Relaxed structures from a DFT study of V on Si's site at the C core of the basal 90° Shockley partial in SiC (P63mc)

They can include metastable forms and reference structures, such as a clean host or a free molecule. Learned potentials proposed many of the starting structures, and made any amorphous part.

The defect in the dipole's cell (C448Si447V, charge +1), relaxed in r2SCAN:
896
Lattice="19.5527 -20.1928 -1.5565 17.7566 20.1928 1.5522 0 0 12.3107" pbc="T T T"
Si 8.979 -2.387 -0.178
C 8.891 -5.502 -0.061
C 17.578 -17.965 -0.017
Si 19.366 -17.341 -0.013
C 19.454 -15.45 -0.013
Si 15.937 -14.794 -0.013
Si 21.24 -14.822 -0.014
C 15.97 -12.905 -0.012
C 21.283 -12.922 -0.015
Si 14.205 -12.275 -0.012
Si 19.511 -12.287 -0.013
Si 24.853 -12.309 -0.021
C 14.205 -10.401 -0.012
C 19.521 -10.396 -0.012
C 24.866 -10.4 -0.015
Si 12.43 -9.791 -0.013
Si 17.742 -9.765 -0.011
Si 23.084 -9.755 -0.013
Si 28.433 -9.76 -0.016
C 12.412 -7.916 -0.018
C 17.721 -7.873 -0.01
C 23.076 -7.846 -0.01
C 28.442 -7.832 -0.009
Si 8.884 -7.355 -0.034
Si 14.173 -7.283 -0.011
Si 19.49 -7.241 -0.009
Si 24.858 -7.198 -0.009
Si 30.234 -7.205 -0.017
C 14.131 -5.405 -0.007
C 19.437 -5.351 -0.007
C 24.829 -5.287 -0.003
C 30.26 -5.289 -0.022
Si 10.648 -4.889 -0.017
Si 5.405 -4.823 -0.017
Si 15.877 -4.749 -0.005
Si 21.202 -4.706 -0.008
Si 32.08 -4.689 -0.013
Si 26.618 -4.618 0.031
C 10.654 -3.055 -0.005
C 5.48 -2.921 -0.012
C 15.775 -2.857 0.002
C 21.086 -2.811 -0.011
C 32.163 -2.784 -0.018
Si 3.761 -2.263 0.004
Si 13.992 -2.255 0.005
Si 19.267 -2.198 -0.004
Si 24.641 -2.116 0.012
Si 30.373 -2.107 -0.03
C 3.992 -0.371 0.039
C 13.785 -0.366 0.029
C 19.056 -0.312 -0.001
C 36.009 -0.304 -0.009
C 26.563 -2.684 0.091
Si 11.996 0.23 0.074
V 5.916 0.2 0.168
Si 27.169 0.538 0.37
Si 9.417 0.202 1.215
C 8.082 -3.029 1.37
Si 25.078 0.535 1.404
C 8.971 2.091 1.42
C 20.23 -17.98 1.529
Si 22.033 -17.359 1.535
C 22.119 -15.467 1.525
C 16.806 -15.432 1.525
Si 23.918 -14.851 1.521
Si 18.582 -14.807 1.524
C 13.326 -12.882 1.527
C 18.623 -12.912 1.525
C 23.954 -12.943 1.518
Si 16.856 -12.281 1.525
Si 22.178 -12.295 1.523
C 11.549 -10.41 1.527
C 16.86 -10.398 1.526
C 22.191 -10.396 1.526
C 27.54 -10.41 1.522
Si 9.773 -9.808 1.524
Si 15.085 -9.776 1.527
Si 20.408 -9.762 1.527
Si 25.76 -9.754 1.524
C 9.765 -7.941 1.512
C 15.063 -7.893 1.527
C 20.392 -7.862 1.53
C 25.762 -7.833 1.529
Si 11.532 -7.327 1.527
Si 16.825 -7.257 1.529
Si 22.167 -7.225 1.529
Si 27.549 -7.188 1.534
C 6.259 -5.454 1.517
C 11.511 -5.465 1.531
C 16.773 -5.371 1.533
C 22.119 -5.331 1.531
C 27.557 -5.268 1.546
Si 8.034 -4.883 1.461
Si 13.245 -4.789 1.532
Si 18.528 -4.726 1.533
Si 23.892 -4.676 1.533
Si 29.384 -4.656 1.532
C 2.883 -2.875 1.543
C 13.171 -2.897 1.544
C 18.413 -2.833 1.535
C 23.775 -2.782 1.536
C 29.454 -2.759 1.532
Si 6.388 -2.371 1.523
Si 11.403 -2.314 1.53
Si 16.612 -2.217 1.543
Si 21.939 -2.175 1.533
Si 33.114 -2.174 1.525
C 1.341 -0.319 1.546
C 21.692 -0.293 1.531
C 33.36 -0.281 1.498
Si 19.894 0.328 1.541
Si 35.158 0.337 1.521
Si 29.924 0.395 1.523
C 3.349 2.191 1.546
C 19.725 2.221 1.543
Si 10.762 2.759 1.521
Si 16.157 2.822 1.547
Si 21.469 2.865 1.54
Si 31.856 2.894 1.542
C 5.251 4.689 1.529
C 10.69 4.659 1.532
C 16.069 4.713 1.543
C 21.396 4.75 1.545
C 31.92 4.78 1.542
Si 7.06 5.309 1.509
Si 12.474 5.317 1.541
Si 17.84 5.356 1.543
Si 28.425 5.458 1.547
C 7.078 7.227 1.526
C 12.444 7.227 1.541
C 17.798 7.251 1.543
C 23.119 7.284 1.547
C 28.426 7.323 1.542
Si 10.657 7.856 1.538
Si 16.014 7.87 1.543
Si 21.342 7.887 1.544
Si 26.651 7.915 1.548
C 10.658 9.772 1.541
C 16.007 9.765 1.544
C 21.329 9.766 1.542
C 26.644 9.778 1.539
Si 14.229 10.402 1.543
Si 19.557 10.395 1.543
Si 24.868 10.382 1.54
C 14.251 12.309 1.546
C 19.571 12.287 1.544
C 24.866 12.253 1.536
Si 16.039 12.928 1.545
Si 21.345 12.895 1.542
C 16.094 14.823 1.547
C 21.386 14.781 1.542
Si 17.888 15.447 1.547
Si 16.251 17.993 1.549
Si 27.66 -2.093 1.607
C 11.161 -0.422 1.597
C 16.392 -0.331 1.56
Si 3.14 0.305 1.57
Si 14.573 0.285 1.586
C 14.384 2.178 1.552
C 30.082 2.288 1.557
C 24.91 2.387 1.551
Si 5.169 2.792 1.555
Si 26.662 2.992 1.602
C 26.664 4.847 1.573
Si 23.147 5.404 1.551
C 18.003 17.345 1.552
C 28.155 -0.239 1.737
C 6.861 -0.516 1.8
C 8.311 -0.548 2.513
Si 8.827 -2.376 2.922
Si 8.884 -7.343 3.048
C 8.881 -5.479 3.024
Si 24.682 -2.119 3.044
C 24.409 -0.237 3.001
C 30.819 -0.249 3.013
Si 22.554 0.36 3.05
Si 32.561 0.361 3.05
Si 7.949 2.726 2.977
C 7.956 4.642 3.027
C 17.574 -17.964 3.063
Si 19.362 -17.339 3.066
C 19.452 -15.448 3.064
Si 15.948 -14.781 3.065
Si 21.238 -14.82 3.063
C 15.977 -12.897 3.066
C 21.282 -12.921 3.062
Si 14.208 -12.277 3.067
Si 19.51 -12.287 3.064
Si 24.855 -12.311 3.057
C 14.207 -10.404 3.067
C 19.52 -10.396 3.066
C 24.867 -10.401 3.062
Si 12.433 -9.796 3.065
Si 17.741 -9.766 3.067
Si 23.084 -9.756 3.065
Si 28.433 -9.759 3.064
C 12.419 -7.926 3.061
C 17.72 -7.874 3.068
C 23.076 -7.846 3.068
C 28.442 -7.831 3.073
Si 14.175 -7.285 3.065
Si 19.489 -7.242 3.069
Si 24.858 -7.199 3.068
Si 30.234 -7.205 3.075
C 14.134 -5.407 3.067
C 19.435 -5.352 3.071
C 24.832 -5.29 3.069
C 30.262 -5.289 3.083
Si 5.411 -4.818 3.064
Si 10.625 -4.838 3.053
Si 15.876 -4.747 3.072
Si 21.2 -4.708 3.07
Si 32.086 -4.697 3.073
Si 26.621 -4.621 3.075
C 5.503 -2.928 3.068
C 10.586 -2.944 3.062
C 15.771 -2.853 3.08
C 21.08 -2.816 3.071
C 32.182 -2.802 3.077
C 26.571 -2.688 3.078
Si 3.785 -2.248 3.076
Si 13.983 -2.249 3.089
Si 19.264 -2.199 3.075
Si 30.411 -2.112 3.069
C 13.7 -0.366 3.144
C 3.987 -0.348 3.097
C 19.046 -0.315 3.074
C 36 -0.302 3.071
Si 0.498 0.323 3.091
Si 17.248 0.311 3.087
C 6.07 2.14 3.069
C 11.665 2.119 3.091
C 17.071 2.204 3.084
C 22.354 2.247 3.082
C 32.71 2.255 3.074
C 27.526 2.377 3.148
Si 13.459 2.784 3.092
Si 18.827 2.844 3.08
Si 24.07 2.93 3.101
Si 34.482 2.872 3.074
Si 29.276 2.999 3.092
C 13.379 4.681 3.082
C 18.741 4.731 3.081
C 24.03 4.802 3.101
C 29.299 4.852 3.082
Si 9.763 5.282 3.067
Si 15.16 5.336 3.083
Si 20.501 5.374 3.083
Si 25.782 5.445 3.107
Si 31.069 5.437 3.081
C 9.759 7.208 3.075
C 15.123 7.239 3.082
C 20.463 7.263 3.083
C 25.77 7.312 3.091
Si 7.979 7.864 3.069
Si 13.335 7.862 3.082
Si 18.684 7.878 3.082
Si 23.994 7.903 3.086
Si 29.31 7.919 3.082
C 13.332 9.767 3.083
C 18.672 9.766 3.082
C 23.983 9.772 3.08
Si 11.554 10.42 3.081
Si 16.898 10.398 3.082
Si 22.211 10.389 3.081
C 11.568 12.343 3.084
C 16.918 12.297 3.084
C 22.217 12.272 3.08
Si 18.698 12.915 3.083
Si 23.991 12.865 3.075
Si 13.366 12.951 3.083
C 18.751 14.807 3.085
C 13.411 14.851 3.084
Si 20.533 15.421 3.086
Si 15.22 15.466 3.086
C 15.327 17.365 3.086
Si 18.903 17.975 3.092
Si 11.827 0.22 3.194
Si 5.775 0.262 3.156
Si 27.874 0.565 3.442
Si 8.356 0.214 4.318
C 8.06 -3.008 4.505
Si 29.968 0.54 4.471
C 8.798 2.081 4.507
C 20.229 -17.978 4.602
Si 22.032 -17.356 4.606
C 22.118 -15.464 4.6
C 16.804 -15.434 4.604
Si 18.581 -14.808 4.604
Si 23.916 -14.845 4.595
C 13.322 -12.889 4.606
C 18.623 -12.913 4.604
C 23.953 -12.938 4.596
Si 16.856 -12.28 4.605
Si 22.177 -12.293 4.601
C 11.55 -10.41 4.604
C 16.86 -10.397 4.606
C 22.191 -10.395 4.603
C 27.539 -10.41 4.599
Si 9.774 -9.809 4.6
Si 15.084 -9.775 4.605
Si 20.409 -9.76 4.605
Si 25.76 -9.753 4.602
C 9.766 -7.944 4.586
C 15.063 -7.891 4.606
C 20.393 -7.86 4.607
C 25.761 -7.831 4.607
Si 11.531 -7.325 4.592
Si 16.825 -7.256 4.607
Si 22.17 -7.222 4.607
Si 27.544 -7.178 4.612
C 6.258 -5.458 4.597
C 11.51 -5.46 4.587
C 16.772 -5.371 4.611
C 22.126 -5.326 4.609
C 27.534 -5.244 4.625
Si 8.023 -4.872 4.561
Si 13.251 -4.8 4.606
Si 18.527 -4.726 4.611
Si 23.903 -4.669 4.607
Si 29.338 -4.604 4.608
C 2.894 -2.863 4.616
C 13.185 -2.918 4.617
C 18.412 -2.834 4.614
C 23.809 -2.766 4.599
C 29.336 -2.631 4.604
Si 11.421 -2.367 4.633
Si 6.381 -2.299 4.611
Si 16.613 -2.217 4.619
Si 21.95 -2.173 4.603
Si 33.125 -2.174 4.607
C 1.363 -0.317 4.634
C 16.406 -0.331 4.626
C 21.693 -0.293 4.58
C 33.36 -0.282 4.604
Si 14.598 0.287 4.644
Si 19.892 0.328 4.603
Si 35.156 0.338 4.614
Si 25.118 0.387 4.6
C 3.368 2.189 4.63
C 14.399 2.18 4.626
C 19.72 2.22 4.617
C 24.957 2.285 4.633
C 30.14 2.391 4.62
Si 10.691 2.688 4.603
Si 5.198 2.791 4.632
Si 16.164 2.825 4.623
Si 21.463 2.865 4.618
Si 31.89 2.937 4.616
C 10.656 4.62 4.612
C 5.256 4.689 4.614
C 16.073 4.714 4.621
C 21.393 4.752 4.621
C 26.662 4.834 4.649
C 31.94 4.809 4.617
Si 7.065 5.298 4.589
Si 12.456 5.298 4.618
Si 17.842 5.357 4.621
Si 23.141 5.417 4.627
Si 28.425 5.448 4.631
C 7.081 7.221 4.604
C 12.436 7.216 4.618
C 17.8 7.252 4.621
C 23.115 7.292 4.625
C 28.426 7.316 4.623
Si 10.654 7.856 4.615
Si 16.015 7.871 4.62
Si 21.34 7.89 4.622
Si 26.651 7.914 4.627
C 10.658 9.773 4.618
C 16.007 9.766 4.621
C 21.327 9.768 4.62
C 26.644 9.776 4.617
Si 14.23 10.405 4.621
Si 19.557 10.396 4.621
Si 24.869 10.384 4.618
C 14.251 12.312 4.622
C 19.572 12.288 4.621
C 24.868 12.257 4.613
Si 16.039 12.93 4.622
Si 21.347 12.896 4.62
C 16.094 14.825 4.624
C 21.391 14.782 4.621
Si 17.888 15.449 4.625
C 18.002 17.349 4.63
Si 16.249 17.994 4.627
Si 27.379 -2.064 4.673
C 6.601 -0.399 4.688
Si 3.18 0.3 4.66
Si 26.668 2.973 4.675
C 11.025 -0.537 4.845
C 26.893 -0.232 4.798
C 9.485 -0.556 5.535
Si 8.979 -2.389 5.979
C 17.577 -17.965 6.138
Si 19.365 -17.34 6.141
C 19.454 -15.449 6.142
Si 15.937 -14.794 6.142
Si 21.24 -14.821 6.14
C 15.97 -12.905 6.143
C 21.283 -12.921 6.14
Si 14.205 -12.275 6.143
Si 19.511 -12.286 6.142
Si 24.853 -12.308 6.135
C 14.205 -10.401 6.143
C 19.521 -10.396 6.143
C 24.865 -10.399 6.141
Si 12.43 -9.791 6.143
Si 17.742 -9.765 6.144
Si 23.083 -9.755 6.143
Si 28.433 -9.76 6.139
C 12.412 -7.917 6.139
C 17.721 -7.873 6.146
C 23.076 -7.845 6.146
C 28.442 -7.832 6.146
Si 8.884 -7.355 6.123
Si 14.172 -7.283 6.145
Si 19.49 -7.241 6.146
Si 24.858 -7.198 6.147
Si 30.234 -7.205 6.138
C 8.89 -5.503 6.097
C 14.131 -5.406 6.149
C 19.437 -5.351 6.148
C 30.26 -5.289 6.134
Si 10.647 -4.89 6.14
Si 5.408 -4.813 6.134
Si 21.202 -4.706 6.147
Si 32.08 -4.689 6.142
C 5.491 -2.923 6.136
C 21.086 -2.811 6.145
C 32.162 -2.784 6.137
Si 30.373 -2.107 6.125
C 24.233 -0.261 6.104
C 36.011 -0.304 6.145
C 30.641 -0.216 6.078
Si 22.489 0.351 6.13
Si 32.493 0.371 6.122
C 11.69 2.121 6.146
Si 7.956 2.727 6.093
C 7.959 4.645 6.126
Si 9.762 5.286 6.145
Si 7.979 7.865 6.146
C 24.829 -5.287 6.152
Si 15.876 -4.749 6.151
Si 26.618 -4.618 6.186
C 10.655 -3.058 6.152
C 15.775 -2.857 6.159
C 26.563 -2.684 6.246
Si 13.992 -2.255 6.163
Si 3.789 -2.239 6.162
Si 19.267 -2.198 6.151
Si 24.641 -2.116 6.167
C 13.785 -0.366 6.187
C 4.055 -0.345 6.219
C 19.056 -0.312 6.154
Si 11.995 0.229 6.232
Si 0.496 0.323 6.16
Si 17.243 0.311 6.168
C 6.099 2.142 6.183
C 17.069 2.204 6.164
C 22.345 2.246 6.152
C 32.697 2.257 6.153
C 27.514 2.354 6.227
Si 13.47 2.796 6.156
Si 18.827 2.841 6.16
Si 24.065 2.934 6.155
Si 29.267 2.947 6.175
Si 34.478 2.869 6.155
C 13.383 4.688 6.157
C 18.741 4.729 6.16
C 24.028 4.804 6.159
C 29.293 4.82 6.168
Si 15.163 5.339 6.157
Si 20.502 5.373 6.161
Si 25.782 5.443 6.181
Si 31.062 5.425 6.159
C 9.759 7.211 6.152
C 15.124 7.24 6.158
C 20.463 7.263 6.161
C 25.769 7.311 6.167
Si 13.336 7.861 6.156
Si 18.684 7.878 6.16
Si 23.994 7.903 6.163
Si 29.31 7.92 6.16
C 13.334 9.765 6.158
C 18.672 9.766 6.16
C 23.984 9.771 6.158
Si 11.556 10.415 6.158
Si 16.898 10.399 6.16
Si 22.211 10.389 6.159
C 11.574 12.332 6.162
C 16.918 12.298 6.161
C 22.217 12.271 6.157
Si 13.368 12.948 6.163
Si 18.699 12.917 6.161
Si 23.991 12.865 6.153
C 13.417 14.848 6.166
C 18.754 14.81 6.162
Si 20.538 15.429 6.162
Si 15.223 15.465 6.164
C 15.334 17.364 6.167
Si 18.912 17.979 6.17
Si 5.926 0.249 6.274
Si 27.169 0.538 6.526
Si 9.413 0.208 7.369
C 8.072 -3.024 7.525
Si 8.031 -4.878 7.616
Si 25.078 0.535 7.559
C 8.969 2.097 7.572
C 20.227 -17.98 7.682
Si 22.03 -17.357 7.682
C 22.118 -15.466 7.681
C 16.806 -15.432 7.68
Si 18.582 -14.807 7.68
Si 23.916 -14.849 7.673
C 13.326 -12.882 7.683
C 18.623 -12.912 7.68
C 23.954 -12.941 7.676
Si 16.856 -12.281 7.681
Si 22.177 -12.294 7.679
C 11.549 -10.41 7.682
C 16.86 -10.398 7.682
C 22.191 -10.395 7.681
C 27.54 -10.41 7.678
Si 9.773 -9.808 7.68
Si 15.085 -9.776 7.683
Si 20.408 -9.761 7.683
Si 25.76 -9.754 7.68
C 9.765 -7.941 7.669
C 15.064 -7.893 7.682
C 20.392 -7.862 7.685
C 25.762 -7.833 7.684
Si 11.531 -7.326 7.683
Si 16.825 -7.257 7.685
Si 22.167 -7.225 7.685
Si 27.549 -7.187 7.689
C 6.257 -5.453 7.672
C 11.509 -5.464 7.688
C 16.773 -5.371 7.689
C 22.119 -5.331 7.687
C 27.557 -5.268 7.701
Si 13.244 -4.788 7.688
Si 18.528 -4.726 7.688
Si 23.892 -4.676 7.689
Si 29.384 -4.656 7.687
C 2.887 -2.871 7.691
C 13.168 -2.896 7.701
C 18.413 -2.833 7.691
C 23.775 -2.782 7.691
C 29.454 -2.759 7.687
Si 6.374 -2.36 7.681
Si 11.399 -2.312 7.687
Si 16.613 -2.217 7.699
Si 21.939 -2.175 7.689
Si 33.114 -2.174 7.68
C 1.342 -0.317 7.7
C 16.392 -0.331 7.716
C 21.692 -0.293 7.686
C 33.359 -0.281 7.652
Si 3.143 0.305 7.71
Si 14.574 0.285 7.741
Si 19.894 0.328 7.697
Si 35.156 0.337 7.674
Si 29.924 0.395 7.678
C 3.351 2.194 7.701
C 14.384 2.178 7.707
C 19.725 2.221 7.698
C 30.082 2.288 7.712
C 24.91 2.387 7.707
Si 5.176 2.803 7.692
Si 10.758 2.761 7.673
Si 16.157 2.822 7.702
Si 21.469 2.865 7.696
Si 31.856 2.894 7.697
C 5.249 4.697 7.689
C 10.689 4.661 7.687
C 16.069 4.713 7.698
C 21.396 4.75 7.701
C 26.664 4.847 7.729
C 31.92 4.78 7.697
Si 7.057 5.312 7.663
Si 12.473 5.318 7.695
Si 17.84 5.356 7.698
Si 23.147 5.404 7.707
Si 28.425 5.458 7.703
C 7.078 7.229 7.682
C 12.444 7.227 7.696
C 17.798 7.251 7.698
C 23.119 7.284 7.703
C 28.426 7.323 7.698
Si 10.656 7.856 7.693
Si 16.014 7.87 7.698
Si 21.342 7.887 7.7
Si 26.651 7.916 7.704
C 10.658 9.772 7.697
C 16.007 9.765 7.699
C 21.329 9.766 7.698
C 26.644 9.778 7.695
Si 14.23 10.403 7.698
Si 19.558 10.395 7.698
Si 24.868 10.383 7.696
C 14.251 12.309 7.701
C 19.572 12.288 7.699
C 24.866 12.253 7.691
Si 16.039 12.929 7.701
Si 21.346 12.897 7.697
C 16.095 14.824 7.702
C 21.389 14.782 7.697
Si 17.89 15.448 7.702
C 18.005 17.346 7.706
Si 16.254 17.994 7.704
Si 27.66 -2.093 7.762
C 11.157 -0.42 7.756
Si 26.662 2.992 7.757
C 6.748 -0.524 7.919
C 28.155 -0.239 7.892
C 8.27 -0.522 8.64
Si 8.809 -2.356 9.068
Si 7.947 2.728 9.123
C 17.573 -17.965 9.218
Si 19.361 -17.34 9.22
C 19.451 -15.448 9.219
Si 15.948 -14.781 9.22
Si 21.237 -14.821 9.218
C 15.977 -12.897 9.221
C 21.282 -12.921 9.218
Si 14.208 -12.277 9.223
Si 19.509 -12.287 9.22
Si 24.855 -12.311 9.213
C 14.207 -10.404 9.222
C 19.52 -10.396 9.222
C 24.867 -10.401 9.218
Si 12.432 -9.795 9.22
Si 17.741 -9.766 9.222
Si 23.084 -9.756 9.22
Si 28.433 -9.76 9.219
C 12.419 -7.926 9.217
C 17.72 -7.874 9.224
C 23.077 -7.846 9.223
C 28.442 -7.831 9.229
Si 8.883 -7.34 9.203
Si 14.175 -7.284 9.22
Si 19.489 -7.242 9.224
Si 24.859 -7.199 9.223
Si 30.234 -7.205 9.23
C 8.877 -5.476 9.18
C 14.134 -5.406 9.222
C 19.435 -5.352 9.227
C 24.832 -5.29 9.224
C 30.262 -5.289 9.238
Si 5.406 -4.824 9.22
Si 10.62 -4.832 9.208
Si 15.876 -4.747 9.227
Si 21.2 -4.708 9.226
Si 32.086 -4.697 9.228
Si 26.621 -4.62 9.23
C 5.49 -2.937 9.228
C 10.572 -2.935 9.218
C 15.771 -2.853 9.235
C 21.08 -2.816 9.226
C 32.182 -2.802 9.232
C 26.571 -2.688 9.233
Si 3.776 -2.252 9.229
Si 13.983 -2.248 9.244
Si 19.265 -2.199 9.231
Si 24.682 -2.119 9.2
Si 30.411 -2.112 9.224
C 19.046 -0.315 9.229
C 35.995 -0.302 9.224
C 24.409 -0.237 9.156
C 30.819 -0.249 9.168
Si 0.49 0.323 9.237
Si 17.249 0.312 9.243
Si 22.554 0.36 9.205
Si 32.561 0.361 9.205
C 6.069 2.13 9.219
C 11.666 2.121 9.244
C 17.071 2.205 9.239
C 22.354 2.247 9.237
C 32.709 2.255 9.23
Si 13.46 2.785 9.246
Si 18.827 2.844 9.235
Si 34.482 2.871 9.229
Si 29.276 2.999 9.247
C 7.955 4.643 9.181
C 13.379 4.682 9.237
C 18.741 4.731 9.236
C 29.299 4.852 9.237
Si 9.763 5.283 9.22
Si 15.161 5.337 9.238
Si 20.501 5.374 9.238
Si 31.069 5.437 9.236
C 9.759 7.208 9.231
C 15.123 7.239 9.237
C 20.463 7.263 9.238
C 25.769 7.312 9.246
Si 7.979 7.865 9.224
Si 13.335 7.862 9.237
Si 18.684 7.878 9.237
Si 23.994 7.904 9.241
Si 29.31 7.919 9.237
C 13.332 9.768 9.238
C 18.672 9.766 9.237
C 23.983 9.772 9.236
Si 11.554 10.42 9.236
Si 16.898 10.399 9.237
Si 22.211 10.39 9.236
C 11.568 12.343 9.24
C 16.918 12.298 9.239
C 22.217 12.272 9.235
Si 18.698 12.916 9.238
Si 23.99 12.867 9.229
Si 13.366 12.951 9.238
C 18.752 14.808 9.24
C 13.411 14.851 9.239
Si 20.536 15.425 9.237
Si 15.22 15.466 9.24
C 15.327 17.365 9.24
Si 18.906 17.978 9.245
C 3.968 -0.352 9.256
C 13.701 -0.365 9.299
Si 11.828 0.222 9.347
Si 5.747 0.254 9.274
C 27.526 2.377 9.303
Si 24.07 2.93 9.257
C 24.03 4.802 9.256
Si 25.782 5.445 9.262
Si 27.874 0.564 9.598
Si 8.366 0.239 10.457
Si 29.968 0.54 10.627
Si 23.915 -14.849 10.749
C 9.766 -7.944 10.741
Si 11.53 -7.324 10.746
C 11.508 -5.457 10.74
Si 8.021 -4.87 10.716
C 8.051 -2.997 10.66
C 21.693 -0.293 10.736
C 8.803 2.091 10.657
Si 7.065 5.295 10.742
C 20.229 -17.98 10.758
Si 22.028 -17.357 10.76
C 22.118 -15.466 10.755
C 16.804 -15.435 10.759
Si 18.581 -14.808 10.76
C 13.322 -12.889 10.761
C 18.623 -12.913 10.76
C 23.954 -12.942 10.751
Si 16.856 -12.28 10.761
Si 22.177 -12.294 10.756
C 11.55 -10.41 10.759
C 16.86 -10.397 10.762
C 22.191 -10.396 10.759
C 27.539 -10.411 10.755
Si 9.774 -9.809 10.755
Si 15.085 -9.775 10.761
Si 20.409 -9.761 10.76
Si 25.761 -9.753 10.758
C 15.063 -7.891 10.761
C 20.393 -7.861 10.762
C 25.761 -7.831 10.763
Si 16.825 -7.256 10.763
Si 22.17 -7.223 10.762
Si 27.544 -7.178 10.768
C 6.256 -5.458 10.755
C 16.772 -5.371 10.766
C 22.126 -5.326 10.764
C 27.534 -5.245 10.78
Si 13.251 -4.799 10.761
Si 18.527 -4.726 10.766
Si 23.903 -4.669 10.762
Si 29.338 -4.604 10.764
C 2.882 -2.872 10.767
C 13.182 -2.917 10.771
C 18.412 -2.834 10.769
C 23.809 -2.766 10.754
C 29.337 -2.631 10.759
Si 11.418 -2.364 10.785
Si 6.36 -2.327 10.767
Si 16.614 -2.217 10.774
Si 21.95 -2.172 10.759
Si 33.125 -2.175 10.762
Si 27.379 -2.064 10.828
C 6.581 -0.399 10.839
C 1.344 -0.318 10.783
C 16.406 -0.331 10.781
C 33.359 -0.282 10.76
Si 3.15 0.302 10.793
Si 14.6 0.288 10.799
Si 19.893 0.328 10.758
Si 35.155 0.337 10.769
Si 25.118 0.387 10.755
C 3.36 2.187 10.781
C 14.4 2.181 10.781
C 19.72 2.22 10.773
C 24.957 2.285 10.788
C 30.14 2.391 10.776
Si 10.7 2.693 10.756
Si 5.186 2.781 10.762
Si 16.165 2.825 10.778
Si 21.463 2.865 10.773
Si 31.89 2.937 10.771
Si 26.668 2.973 10.831
C 10.658 4.622 10.766
C 5.256 4.681 10.769
C 16.073 4.715 10.776
C 21.393 4.752 10.777
C 26.662 4.834 10.804
C 31.94 4.809 10.773
Si 12.458 5.299 10.772
Si 17.842 5.357 10.776
Si 23.141 5.417 10.783
Si 28.425 5.448 10.786
C 7.08 7.219 10.76
C 12.437 7.217 10.773
C 17.8 7.252 10.776
C 23.115 7.292 10.78
C 28.426 7.316 10.779
Si 10.655 7.857 10.77
Si 16.015 7.871 10.775
Si 21.34 7.89 10.777
Si 26.651 7.914 10.782
C 10.658 9.773 10.774
C 16.007 9.766 10.776
C 21.327 9.768 10.775
C 26.643 9.776 10.772
Si 14.23 10.405 10.776
Si 19.556 10.395 10.776
Si 24.869 10.384 10.773
C 14.251 12.312 10.777
C 19.57 12.287 10.777
C 24.867 12.258 10.768
Si 16.039 12.929 10.777
Si 21.345 12.894 10.774
C 16.094 14.825 10.779
C 21.387 14.778 10.775
Si 17.887 15.448 10.778
C 18 17.348 10.782
Si 16.247 17.994 10.781
C 11.021 -0.533 10.997
C 26.893 -0.232 10.954
C 9.48 -0.554 11.68
C 30.641 -0.216 12.233
Si 7.983 2.731 12.249
C 24.233 -0.261 12.259
Si 0.491 0.323 12.316
Si 17.243 0.311 12.323
Si 22.489 0.351 12.285
Si 32.494 0.371 12.278
C 6.112 2.139 12.326
C 11.691 2.122 12.301
C 17.069 2.204 12.319
C 22.345 2.246 12.308
C 32.698 2.256 12.309
Si 13.472 2.796 12.311
Si 18.827 2.841 12.315
Si 24.065 2.934 12.31
Si 29.267 2.947 12.33
Si 34.478 2.868 12.311
C 7.962 4.644 12.282
C 13.384 4.689 12.312
C 18.741 4.729 12.315
C 24.027 4.804 12.314
C 29.293 4.82 12.323
Si 9.767 5.287 12.301
Si 15.163 5.34 12.313
Si 20.502 5.373 12.316
Si 25.782 5.443 12.336
Si 31.062 5.425 12.314
C 9.76 7.21 12.308
C 15.124 7.24 12.314
C 20.463 7.263 12.316
C 25.769 7.311 12.323
Si 7.979 7.864 12.302
Si 13.336 7.861 12.312
Si 18.684 7.878 12.315
Si 23.994 7.903 12.318
Si 29.31 7.92 12.315
C 13.334 9.765 12.313
C 18.672 9.765 12.315
C 23.984 9.772 12.313
Si 11.556 10.415 12.314
Si 16.898 10.398 12.315
Si 22.211 10.389 12.314
C 11.574 12.332 12.317
C 16.917 12.297 12.316
C 22.217 12.271 12.313
Si 13.368 12.948 12.318
Si 18.697 12.915 12.316
Si 23.991 12.863 12.309
C 13.417 14.848 12.321
C 18.75 14.807 12.317
Si 20.532 15.421 12.314
Si 15.222 15.465 12.319
C 15.334 17.364 12.322
Si 18.902 17.977 12.323
C 27.514 2.354 12.382
